Relaxed crystal structures

La3SiTe2 (Fddd), relaxed in r2SCAN+rVV10:
{"group": "Fddd", "origin": 2, "cell": {"a": 9.098, "b": 12.803, "c": 27.029}, "sites": [["La", "16e", 0.3521, 0.125, 0.125], ["La", "32h", 0.1142, 0.3645, 0.2125], ["Si", "16g", 0.125, 0.125, 0.0414], ["Te", "16g", 0.125, 0.125, 0.3776], ["Te", "16g", 0.125, 0.125, 0.5443]]}

La5Si2Bi2 (Cmce), relaxed in r2SCAN+rVV10:
{"group": "Cmce", "cell": {"a": 16.149, "b": 8.296, "c": 8.312}, "sites": [["La", "4a", 0, 0, 0], ["La", "16g", 0.1284, 0.177, 0.3236], ["Si", "8f", 0, 0.1084, 0.608], ["Bi", "8d", 0.2098, 0, 0]]}

La3Au4Si4 (Immm), relaxed in r2SCAN+rVV10:
{"group": "Immm", "cell": {"a": 4.315, "b": 4.339, "c": 25.107}, "sites": [["La", "2a", 0, 0, 0], ["La", "4j", 0.5, 0, 0.1488], ["Au", "4i", 0, 0, 0.25], ["Au", "4j", 0.5, 0, 0.4046], ["Si", "4i", 0, 0, 0.4524], ["Si", "4j", 0.5, 0, 0.3066]]}

La2CdSi2 (P4/mbm), relaxed in r2SCAN+rVV10:
{"group": "P4/mbm", "cell": {"a": 7.491, "c": 4.459}, "sites": [["La", "4g", 0.1805, 0.6805, 0], ["Cd", "2b", 0, 0, 0.5], ["Si", "4h", 0.3879, 0.8879, 0.5]]}

La3AlSi2 (Pnma), relaxed in r2SCAN+rVV10:
{"group": "Pnma", "cell": {"a": 12.25, "b": 4.28, "c": 12.254}, "sites": [["La", "4c", 0.0618, 0.25, 0.1144], ["La", "4c", 0.1906, 0.25, 0.7949], ["La", "4c", 0.3798, 0.25, 0.0632], ["Al", "4c", 0.1372, 0.25, 0.3657], ["Si", "4c", 0.3036, 0.25, 0.4852], ["Si", "4c", 0.4615, 0.25, 0.8176]]}

La3AlSi2 (Cmcm), relaxed in r2SCAN+rVV10:
{"group": "Cmcm", "cell": {"a": 4.559, "b": 11.496, "c": 12.258}, "sites": [["La", "4c", 0, 0.1352, 0.25], ["La", "8f", 0, 0.8524, 0.0789], ["Al", "4c", 0, 0.4271, 0.25], ["Si", "8f", 0, 0.5612, 0.0821]]}
